Relaxed structures from a DFT study of atomic Br adsorbed on Si-terminated C54-TiSi2(111) precovered with 17.6 Si per nm²

They can include metastable forms and reference structures, such as a clean host or a free molecule. Learned potentials proposed many of the starting structures, and made any amorphous part.

A slab (Si72Ti24), relaxed in rev-vdW-DF2 with the first 30 atoms held:
96
Lattice="11.8869 0 0 -3.2621 11.4608 0 0 0 22.5" pbc="T T F"
Si 0.07 2.651 6
Si 6.014 2.651 6
Si 2.945 6.471 6
Si 8.889 6.471 6
Si -0.123 10.292 6
Si 5.82 10.292 6
Si 3.042 1.896 6.934
Si 8.986 1.896 6.934
Si -0.026 5.716 6.934
Si 5.917 5.716 6.934
Si 2.849 9.536 6.934
Si 8.792 9.536 6.934
Ti 5.072 0.384 7.256
Ti 11.016 0.384 7.256
Ti 2.004 4.204 7.256
Ti 7.947 4.204 7.256
Ti -1.065 8.024 7.256
Ti 4.879 8.024 7.256
Ti -0.968 3.448 8.19
Ti 4.975 3.448 8.19
Ti 1.907 7.269 8.19
Ti 7.85 7.269 8.19
Ti -1.162 11.089 8.19
Ti 4.782 11.089 8.19
Si 1.062 1.936 8.512
Si 7.005 1.936 8.512
Si 3.937 5.757 8.512
Si 9.88 5.757 8.512
Si 0.868 9.577 8.512
Si 6.812 9.577 8.512
Si 3.997 1.205 9.406
Si 9.949 1.214 9.431
Si 0.948 5.041 9.431
Si 6.856 5.024 9.425
Si -2.138 8.832 9.4
Si 3.795 8.855 9.418
Si 2.891 3.453 9.678
Si 8.852 3.487 9.743
Si -0.139 7.275 9.69
Si 5.743 7.285 9.705
Si 2.699 11.124 9.702
Si 8.641 11.079 9.682
Si -0.007 2.712 10.649
Si 2.873 6.534 10.618
Si 8.829 6.482 10.613
Si -0.234 10.293 10.604
Si 5.952 2.695 10.656
Si 5.705 10.318 10.659
Ti 7.731 8.762 10.949
Ti 2.006 1.123 10.997
Ti 1.807 8.852 11.036
Ti 7.965 1.194 11.079
Ti -0.99 5.025 11.121
Ti 4.885 4.979 11.067
Ti 4.855 0.378 11.927
Ti 10.896 0.381 11.944
Ti 1.917 4.209 11.915
Ti -1.201 8.008 11.878
Si 3.902 2.707 12.033
Si 6.835 6.551 12.043
Si -2.266 10.292 12.035
Si 9.906 2.743 12.143
Ti 7.85 4.186 12.074
Ti 4.754 7.995 12.052
Si 3.697 10.41 12.1
Si 0.985 6.655 12.173
Si 0.874 1.992 12.993
Si 3.475 5.938 13.146
Si 6.721 9.678 13.058
Si 6.756 1.831 13.209
Si 9.825 5.893 13.201
Si 0.474 9.587 13.154
Si 8.59 8.104 13.313
Si 2.579 0.256 13.547
Si 8.8 0.41 13.452
Si 5.681 4.223 13.52
Si 2.601 8.399 13.5
Si 0.085 4.961 13.709
Si 7.55 5.847 14.347
Si -2.969 11.033 14.308
Si 4.29 1.632 14.38
Si 3.038 3.649 14.382
Si 10.74 1.532 14.488
Si 9.244 3.501 14.463
Si 5.309 6.748 14.539
Si -0.937 7.927 14.531
Si 3.858 10.432 14.531
Si 1.467 6.698 14.86
Si 0.757 3.172 15.038
Si 5.675 8.97 15.078
Si 7.035 3.187 15.251
Si 8.156 9.048 15.471
Si 6.203 0.969 15.592
Si 9.659 5.637 15.629
Si 1.061 8.972 15.556
Si 3.489 5.594 15.713

A slab (Si72Ti24), relaxed in rev-vdW-DF2 with the first 30 atoms held:
96
Lattice="11.8869 0 0 -3.2621 11.4608 0 0 0 22.5" pbc="T T F"
Si 0.07 2.651 6
Si 6.014 2.651 6
Si 2.945 6.471 6
Si 8.889 6.471 6
Si -0.123 10.292 6
Si 5.82 10.292 6
Si 3.042 1.896 6.934
Si 8.986 1.896 6.934
Si -0.026 5.716 6.934
Si 5.917 5.716 6.934
Si 2.849 9.536 6.934
Si 8.792 9.536 6.934
Ti 5.072 0.384 7.256
Ti 11.016 0.384 7.256
Ti 2.004 4.204 7.256
Ti 7.947 4.204 7.256
Ti -1.065 8.024 7.256
Ti 4.879 8.024 7.256
Ti -0.968 3.448 8.19
Ti 4.975 3.448 8.19
Ti 1.907 7.269 8.19
Ti 7.85 7.269 8.19
Ti -1.162 11.089 8.19
Ti 4.782 11.089 8.19
Si 1.062 1.936 8.512
Si 7.005 1.936 8.512
Si 3.937 5.757 8.512
Si 9.88 5.757 8.512
Si 0.868 9.577 8.512
Si 6.812 9.577 8.512
Si 3.981 1.21 9.407
Si 9.954 1.207 9.43
Si 0.938 5.034 9.427
Si 6.871 5.006 9.429
Si -2.135 8.839 9.412
Si 3.802 8.863 9.43
Si 2.896 3.471 9.715
Si 8.862 3.463 9.717
Si -0.165 7.269 9.659
Si 5.766 7.269 9.703
Si 2.686 11.136 9.705
Si 8.657 11.089 9.69
Si 2.938 6.526 10.621
Si 8.793 6.47 10.612
Si -0.239 10.307 10.616
Si 5.74 10.332 10.645
Si 0.015 2.735 10.669
Si 5.941 2.67 10.685
Ti 2.008 1.136 11.005
Ti 1.774 8.82 11.03
Ti 7.73 8.788 10.96
Ti 7.975 1.166 11.097
Ti -1.035 5.022 11.062
Ti 4.918 4.969 11.052
Ti 10.924 0.372 11.946
Ti -1.206 7.981 11.859
Ti 4.879 0.359 11.998
Ti 7.862 4.112 11.989
Ti 1.909 4.235 11.992
Si 0.945 6.589 11.968
Ti 4.774 8.024 12.006
Si 3.689 10.35 12.046
Si 3.918 2.732 12.1
Si 9.91 2.706 12.126
Si 6.857 6.525 12.116
Si -2.225 10.289 12.083
Si 0.866 2.028 12.989
Si 9.648 5.788 13.204
Si 3.682 5.86 13.163
Si 8.561 8.056 13.23
Si 0.476 9.657 13.205
Si 6.797 9.687 13.186
Si 6.8 1.595 13.338
Si 2.538 8.125 13.339
Si 8.904 0.398 13.534
Si 2.581 0.375 13.614
Si 5.84 4.704 13.558
Si 0.077 5.402 13.818
Si 4.602 9.618 14.346
Si 2.471 10.752 14.336
Si 9.244 3.617 14.435
Si -2.911 11.094 14.362
Si 10.746 1.595 14.543
Si 4.248 1.831 14.46
Si 3.033 3.876 14.54
Si 7.22 6.53 14.691
Si 4.986 7.29 14.757
Si -1.423 7.919 14.751
Si 0.75 3.425 14.872
Si 7.002 3.308 15.031
Si 1.443 7.018 15.115
Si 8.064 9.05 15.393
Si 0.457 9.167 15.632
Si 9.391 5.769 15.683
Si 6.122 1.183 15.826
Si 3.387 5.851 15.956

A slab (Si72Ti24), relaxed in rev-vdW-DF2 with the first 30 atoms held:
96
Lattice="11.8869 0 0 -3.2621 11.4608 0 0 0 22.5" pbc="T T F"
Si 0.07 2.651 6
Si 6.014 2.651 6
Si 2.945 6.471 6
Si 8.889 6.471 6
Si -0.123 10.292 6
Si 5.82 10.292 6
Si 3.042 1.896 6.934
Si 8.986 1.896 6.934
Si -0.026 5.716 6.934
Si 5.917 5.716 6.934
Si 2.849 9.536 6.934
Si 8.792 9.536 6.934
Ti 5.072 0.384 7.256
Ti 11.016 0.384 7.256
Ti 2.004 4.204 7.256
Ti 7.947 4.204 7.256
Ti -1.065 8.024 7.256
Ti 4.879 8.024 7.256
Ti -0.968 3.448 8.19
Ti 4.975 3.448 8.19
Ti 1.907 7.269 8.19
Ti 7.85 7.269 8.19
Ti -1.162 11.089 8.19
Ti 4.782 11.089 8.19
Si 1.062 1.936 8.512
Si 7.005 1.936 8.512
Si 3.937 5.757 8.512
Si 9.88 5.757 8.512
Si 0.868 9.577 8.512
Si 6.812 9.577 8.512
Si 3.98 1.212 9.405
Si 9.955 1.209 9.429
Si 0.931 5.034 9.429
Si 6.872 5.008 9.428
Si -2.13 8.841 9.415
Si 3.796 8.86 9.426
Si 2.895 3.471 9.712
Si 8.862 3.464 9.715
Si -0.166 7.273 9.672
Si 5.762 7.271 9.7
Si 2.683 11.136 9.695
Si 8.659 11.087 9.692
Si 2.928 6.516 10.619
Si 8.803 6.473 10.623
Si -0.24 10.307 10.627
Si 5.741 10.333 10.634
Si 0.011 2.732 10.666
Si 5.946 2.67 10.682
Ti 2.007 1.137 11.007
Ti 4.914 4.965 11.039
Ti 1.77 8.815 11.023
Ti 7.728 8.788 10.951
Ti 7.975 1.161 11.094
Ti -1.033 5.024 11.081
Ti 10.92 0.371 11.946
Ti -1.187 7.992 11.885
Ti 4.889 0.365 11.983
Ti 7.875 4.127 11.984
Ti 1.909 4.223 11.988
Si 0.95 6.575 11.986
Ti 4.763 8.018 12.01
Si 3.688 10.344 12.018
Si 3.923 2.731 12.095
Si 9.904 2.702 12.123
Si 6.839 6.522 12.089
Si -2.228 10.285 12.096
Si 0.856 2.015 12.989
Si 3.685 5.839 13.151
Si 8.538 8.063 13.219
Si 0.55 9.709 13.231
Si 6.771 9.688 13.154
Si 6.791 1.596 13.331
Si 9.664 5.797 13.256
Si 2.52 8.103 13.339
Si 8.898 0.405 13.533
Si 5.835 4.688 13.546
Si 2.58 0.392 13.608
Si 0.072 5.305 13.801
Si 4.604 9.601 14.336
Si 2.528 10.789 14.294
Si 9.217 3.595 14.432
Si -2.906 11.096 14.356
Si 4.235 1.856 14.458
Si 10.732 1.584 14.558
Si 3.023 3.895 14.563
Si 7.146 6.524 14.648
Si 4.92 7.28 14.791
Si 0.754 3.369 14.899
Si 6.977 3.289 15.039
Si -1.706 7.88 14.978
Si 1.357 6.96 15.06
Si 7.979 9.096 15.397
Si 0.274 9.044 15.583
Si 9.227 5.717 15.744
Si 6.088 1.173 15.842
Si 3.305 5.869 15.99

A slab (BrSi72Ti24), relaxed in rev-vdW-DF2 with the first 30 atoms held:
97
Lattice="11.8869 0 0 -3.2621 11.4608 0 0 0 25" pbc="T T F"
Si 0.07 2.651 6
Si 6.014 2.651 6
Si 2.945 6.471 6
Si 8.889 6.471 6
Si -0.123 10.292 6
Si 5.82 10.292 6
Si 3.042 1.896 6.934
Si 8.986 1.896 6.934
Si -0.026 5.716 6.934
Si 5.917 5.716 6.934
Si 2.849 9.536 6.934
Si 8.792 9.536 6.934
Ti 5.072 0.384 7.256
Ti 11.016 0.384 7.256
Ti 2.004 4.204 7.256
Ti 7.947 4.204 7.256
Ti -1.065 8.024 7.256
Ti 4.879 8.024 7.256
Ti -0.968 3.448 8.19
Ti 4.975 3.448 8.19
Ti 1.907 7.269 8.19
Ti 7.85 7.269 8.19
Ti -1.162 11.089 8.19
Ti 4.782 11.089 8.19
Si 1.062 1.936 8.512
Si 7.005 1.936 8.512
Si 3.937 5.757 8.512
Si 9.88 5.757 8.512
Si 0.868 9.577 8.512
Si 6.812 9.577 8.512
Si 4.003 1.205 9.412
Si 9.947 1.2 9.434
Si 0.953 5.043 9.425
Si 6.854 5.024 9.438
Si -2.124 8.829 9.408
Si 3.804 8.856 9.429
Si 2.896 3.458 9.679
Si 8.837 3.471 9.727
Si -0.145 7.277 9.707
Si 5.757 7.289 9.697
Si 2.708 11.117 9.716
Si 8.653 11.069 9.685
Si 0.003 2.692 10.641
Si 2.87 6.536 10.586
Si 8.817 6.501 10.598
Si -0.231 10.3 10.615
Si 5.939 2.705 10.655
Si 5.687 10.3 10.677
Ti 7.736 8.771 10.944
Ti 2.014 1.129 11.008
Ti -1.035 4.986 11.023
Ti 1.792 8.849 11.023
Ti 7.948 1.173 11.074
Ti 4.872 5.006 11.095
Ti 4.879 0.396 11.932
Ti 10.95 0.376 11.938
Ti 1.911 4.207 11.922
Ti -1.143 8.008 11.934
Ti 4.803 8.005 12.005
Si 3.907 2.722 12.051
Si 9.891 2.711 12.073
Ti 7.828 4.169 12.061
Si 6.856 6.566 12.072
Si -2.232 10.261 12.079
Si 0.993 6.606 12.209
Si 3.681 10.37 12.225
Si 0.906 1.995 13.02
Si 9.678 5.847 13.046
Si 6.763 9.672 13.055
Si 6.8 1.848 13.22
Si 3.428 5.941 13.194
Si 0.547 9.644 13.22
Si 2.636 8.201 13.348
Si 8.858 0.418 13.42
Si 8.67 8.134 13.36
Si 5.664 4.287 13.511
Si -0.058 4.85 13.509
Si 2.632 0.301 13.572
Si 4.34 1.732 14.4
Si 9.402 3.507 14.375
Si 3.022 3.721 14.427
Si 7.593 5.918 14.403
Si -2.927 11.008 14.357
Si 10.795 1.491 14.49
Si -0.329 7.074 14.456
Si 5.348 6.756 14.567
Si 3.841 10.535 14.664
Si 0.747 3.264 15.024
Si 5.664 9 15.037
Si 7.172 3.383 15.15
Si 1.829 9.316 15.292
Si 9.821 5.617 15.548
Si 8.096 9.05 15.49
Si 6.313 1.188 15.609
Si 3.584 5.644 15.755
Si 1.596 7.05 15.906
Br 0.813 6.726 18.037

A slab (BrSi72Ti24), relaxed in rev-vdW-DF2 with the first 30 atoms held:
97
Lattice="11.8869 0 0 -3.2621 11.4608 0 0 0 25" pbc="T T F"
Si 0.07 2.651 6
Si 6.014 2.651 6
Si 2.945 6.471 6
Si 8.889 6.471 6
Si -0.123 10.292 6
Si 5.82 10.292 6
Si 3.042 1.896 6.934
Si 8.986 1.896 6.934
Si -0.026 5.716 6.934
Si 5.917 5.716 6.934
Si 2.849 9.536 6.934
Si 8.792 9.536 6.934
Ti 5.072 0.384 7.256
Ti 11.016 0.384 7.256
Ti 2.004 4.204 7.256
Ti 7.947 4.204 7.256
Ti -1.065 8.024 7.256
Ti 4.879 8.024 7.256
Ti -0.968 3.448 8.19
Ti 4.975 3.448 8.19
Ti 1.907 7.269 8.19
Ti 7.85 7.269 8.19
Ti -1.162 11.089 8.19
Ti 4.782 11.089 8.19
Si 1.062 1.936 8.512
Si 7.005 1.936 8.512
Si 3.937 5.757 8.512
Si 9.88 5.757 8.512
Si 0.868 9.577 8.512
Si 6.812 9.577 8.512
Si 4 1.21 9.412
Si 9.955 1.212 9.438
Si 0.949 5.025 9.44
Si 6.861 5.016 9.427
Si -2.134 8.834 9.407
Si 3.802 8.847 9.42
Si 2.917 3.451 9.717
Si 8.851 3.48 9.743
Si -0.14 7.269 9.692
Si 5.75 7.275 9.7
Si 2.699 11.111 9.688
Si 8.644 11.081 9.693
Si 5.91 2.686 10.627
Si 2.867 6.529 10.619
Si 8.829 6.483 10.619
Si -0.247 10.297 10.607
Si -0.006 2.705 10.655
Si 5.703 10.318 10.655
Ti 7.725 8.761 10.949
Ti 2.04 1.147 11.039
Ti 1.805 8.846 11.024
Ti 7.954 1.201 11.059
Ti -0.992 5.025 11.133
Ti 4.886 4.985 11.063
Ti 4.868 0.339 11.9
Ti 10.875 0.391 11.949
Ti 1.919 4.183 11.936
Ti -1.193 8.017 11.881
Ti 7.819 4.185 12.046
Ti 4.76 7.995 12.029
Si 6.84 6.552 12.061
Si -2.276 10.31 12.051
Si 3.708 10.401 12.091
Si 3.968 2.7 12.222
Si 9.89 2.765 12.158
Si 0.983 6.639 12.174
Si 0.869 1.974 13.023
Si 6.703 9.687 13.048
Si 6.627 1.86 13.135
Si 3.531 5.911 13.132
Si 9.825 5.922 13.228
Si 0.514 9.592 13.156
Si 8.594 8.125 13.305
Si 8.754 0.448 13.424
Si 5.628 4.127 13.546
Si 2.624 8.355 13.463
Si 2.624 0.271 13.596
Si 0.063 4.927 13.673
Si 7.516 5.738 14.333
Si -2.948 11.046 14.313
Si 10.774 1.567 14.494
Si 3.249 3.495 14.51
Si 9.114 3.457 14.49
Si 5.333 6.751 14.543
Si 3.93 10.366 14.529
Si -0.902 8.01 14.553
Si 1.453 6.661 14.807
Si 0.834 3.218 15.036
Si 5.762 8.952 15.111
Si 6.065 0.849 15.312
Si 3.761 1.333 15.341
Si 6.928 3.047 15.361
Si 1.191 8.951 15.532
Si 8.246 9.043 15.481
Si 9.584 5.576 15.633
Si 3.48 5.582 15.658
Br 2.793 0.916 17.354

A slab (Si72Ti24), relaxed in rev-vdW-DF2 with the first 30 atoms held:
96
Lattice="11.8869 0 0 -3.2621 11.4608 0 0 0 25" pbc="T T F"
Si 0.07 2.651 6
Si 6.014 2.651 6
Si 2.945 6.471 6
Si 8.889 6.471 6
Si -0.123 10.292 6
Si 5.82 10.292 6
Si 3.042 1.896 6.934
Si 8.986 1.896 6.934
Si -0.026 5.716 6.934
Si 5.917 5.716 6.934
Si 2.849 9.536 6.934
Si 8.792 9.536 6.934
Ti 5.072 0.384 7.256
Ti 11.016 0.384 7.256
Ti 2.004 4.204 7.256
Ti 7.947 4.204 7.256
Ti -1.065 8.024 7.256
Ti 4.879 8.024 7.256
Ti -0.968 3.448 8.19
Ti 4.975 3.448 8.19
Ti 1.907 7.269 8.19
Ti 7.85 7.269 8.19
Ti -1.162 11.089 8.19
Ti 4.782 11.089 8.19
Si 1.062 1.936 8.512
Si 7.005 1.936 8.512
Si 3.937 5.757 8.512
Si 9.88 5.757 8.512
Si 0.868 9.577 8.512
Si 6.812 9.577 8.512
Si 4.002 1.21 9.42
Si 9.965 1.209 9.429
Si 0.944 5.019 9.439
Si 6.864 5.013 9.432
Si -2.128 8.834 9.414
Si 3.798 8.844 9.419
Si 2.925 3.45 9.718
Si 8.852 3.476 9.733
Si -0.141 7.268 9.698
Si 5.753 7.271 9.703
Si 2.696 11.109 9.696
Si 8.649 11.078 9.699
Si 5.895 2.678 10.626
Si 2.855 6.52 10.618
Si 8.827 6.481 10.622
Si -0.24 10.31 10.626
Si -0.016 2.696 10.653
Si 5.711 10.307 10.655
Ti 2.041 1.16 11.046
Ti 7.965 1.19 11.018
Ti 1.804 8.844 11.024
Ti 7.732 8.761 10.953
Ti -0.996 5.023 11.138
Ti 4.886 4.98 11.074
Ti 10.869 0.392 11.94
Ti 1.897 4.182 11.907
Ti -1.194 8.019 11.892
Ti 4.883 0.351 11.954
Ti 7.823 4.205 12.018
Ti 4.753 7.982 12.024
Si 6.841 6.56 12.071
Si -2.259 10.331 12.077
Si 3.716 10.387 12.085
Si 3.946 2.715 12.25
Si 9.878 2.769 12.155
Si 0.973 6.638 12.179
Si 6.692 1.916 13.031
Si 0.881 1.969 13.034
Si 3.527 5.881 13.126
Si 6.703 9.68 13.052
Si 0.514 9.615 13.168
Si 9.837 5.922 13.265
Si 8.597 8.129 13.311
Si 8.74 0.442 13.396
Si 2.621 8.348 13.456
Si 5.623 4.124 13.568
Si 2.65 0.338 13.72
Si 0.063 4.887 13.662
Si 7.49 5.716 14.32
Si -2.964 11.051 14.312
Si 10.77 1.582 14.472
Si 9.004 3.406 14.488
Si 3.951 10.378 14.537
Si 3.272 3.297 14.622
Si 5.309 6.74 14.56
Si -0.881 8.055 14.57
Si 1.427 6.639 14.778
Si 5.723 0.715 14.878
Si 0.804 3.197 15.062
Si 5.774 8.944 15.12
Si 6.784 2.855 15.321
Si 1.245 8.938 15.534
Si 8.264 9.037 15.486
Si 3.451 5.505 15.585
Si 9.504 5.501 15.65
Si 3.563 1.2 15.741
